Relaxed point defects in Fe3B (Pnma)

Each is one defect in a periodic cell, named by the atoms that it adds and removes. Nearby atoms may have rearranged, and its site needn't be the most stable one. Unless it was free, the lattice is the bulk crystal's, which may come from another functional.

One interstitial B atom (B17Fe48, net moment 113.9 μB), relaxed in r2SCAN with the lattice free:
65
Lattice="-5.4799 -6.7165 -0.0091 5.484 -0.0155 -8.7094 21.94 -0.0409 -17.4167" pbc="T T T"
B 21.289 -5.118 -23.638
Fe 20.169 -3.778 -22.432
Fe 21.831 -1.713 -22.255
B 18.565 -5.083 -22.135
Fe 23.71 -0.409 -21.11
Fe 20.971 -3.041 -20.257
Fe 20.961 -0.419 -20.24
Fe 19.301 -5.086 -20.096
B 15.816 -5.087 -19.265
Fe 19.091 -1.722 -19.163
Fe 17.406 -6.395 -18.973
Fe 17.416 -3.786 -19.008
Fe 14.669 -6.391 -18.067
Fe 14.662 -3.784 -18.058
Fe 16.323 -1.716 -17.923
B 13.069 -5.091 -17.77
B 19.822 -1.697 -17.151
Fe 16.564 -5.074 -16.956
Fe 18.2 -3.023 -16.864
Fe 18.213 -0.418 -16.803
Fe 15.491 -3.036 -15.894
Fe 15.49 -0.429 -15.899
Fe 13.804 -5.102 -15.727
B 17.07 -1.718 -15.599
B 10.337 -5.087 -14.912
Fe 13.603 -1.703 -14.784
Fe 11.918 -6.375 -14.613
Fe 11.917 -3.768 -14.617
Fe 9.195 -6.386 -13.708
Fe 9.207 -3.782 -13.647
Fe 10.843 -1.73 -13.555
B 7.585 -5.107 -13.36
B 14.338 -1.713 -12.741
Fe 11.085 -5.089 -12.588
Fe 12.746 -3.021 -12.453
Fe 12.738 -0.413 -12.444
Fe 9.991 -3.019 -11.503
Fe 10.001 -0.409 -11.538
Fe 8.317 -5.083 -11.348
B 11.592 -1.718 -11.246
B 4.851 -5.074 -10.562
Fe 8.106 -1.718 -10.415
Fe 6.446 -6.385 -10.271
Fe 6.437 -3.763 -10.254
Fe 3.697 -6.396 -9.401
Fe 3.699 -3.755 -9.381
Fe 5.37 -1.703 -9.224
B 2.109 -5.073 -9.094
B 8.842 -1.721 -8.376
Fe 5.576 -5.092 -8.256
Fe 7.239 -3.027 -8.079
Fe 7.247 -0.416 -8.101
Fe 4.549 -2.993 -7.242
Fe 4.524 -0.399 -7.196
Fe 2.865 -5.221 -7.106
B 6.118 -1.687 -6.873
B 2.734 -3.382 -6.547
Fe 2.602 -1.542 -5.988
Fe 0.943 -6.364 -5.898
Fe 0.919 -3.77 -5.853
Fe -1.779 -6.347 -4.994
B 3.359 -1.69 -4.001
Fe 0.098 -5.061 -3.87
Fe 1.768 -3.009 -3.714
B 0.616 -1.69 -2.533
